Cu3AgGe4P4S4 (R3m)

Cu3AgGe4P4S4 was modelled from CuGePS (R3m; itself a constructed crystal) by replacing 25% of the Cu by Ag in an ordered pattern.

Our DFT code relaxed the cell in r2SCAN, with our DFT code's soft PAW datasets, plane waves to 500 eV, Gaussian smearing of 0.1 eV. That geometry also served for the hybrid HSE06 (our DFT code). A copy was also relaxed with PBEsol (our DFT code).

Computing times, on virtual CPUs of a shared AMD EPYC server
Method | k-points | One run
r2SCAN (our DFT code) | 6×6×6 | 4.1 min on 1 CPU
r2SCAN (VASP) | 6×6×6 | not given
PBEsol (our DFT code) | 6×6×6 | 2.5 min on 1 CPU
SCAN+rVV10 (VASP) | 6×6×6 | not given
HSE06 (our DFT code) | 6×6×6 | 2.7 min on 16 CPUs
One run is the wall time to compute the 16-atom cell from scratch, at fixed geometry with those k-points, plus any analysis of its bands, orbitals and charges, which differs between methods.

The formation energy's elemental references include orthorhombic P and the S8 molecule.

The crystal is trigonal (R3m). Its primitive cell in POSCAR format:
Cu3AgGe4P4S4
1.0
0 6.5587 -3.7866
0 -6.5587 -3.7866
-6.2569 -4.3724 0
P S Ag Cu Ge
4 4 1 3 4
Direct
0.1255 0.8745 0.3764
0.121 0.3787 0.3637
0.6213 0.879 0.3637
0.6213 0.3787 0.3637
0.6045 0.8653 0.874
0.6268 0.3732 0.8803
0.1347 0.8653 0.874
0.1347 0.3955 0.874
0.0001 0.9999 0.0003
0.997 0.4952 0.0065
0.5048 0.003 0.0065
0.5048 0.4952 0.0065
0.5066 0.9912 0.5242
0.5077 0.4923 0.5231
0.0088 0.9912 0.5242
0.0088 0.4934 0.5242

Property | Method and value
Band gap (eV) | r2SCAN gives 0.00, HSE06 gives 0.49, PBEsol gives 0.00
Formation energy (eV/atom) | r2SCAN gives −0.252, PBEsol gives −0.210
Volume per atom (Å³) | r2SCAN gives 19.42, PBEsol gives 19.11
Bulk modulus (GPa) | PBEsol gives 83

It has no band gap in r2SCAN.

At 0 K, PBEsol finds no imaginary vibration at the zone centre. Its r2SCAN energy of mixing from CuGePS and AgGePS in the R3m structure is +14 meV/atom.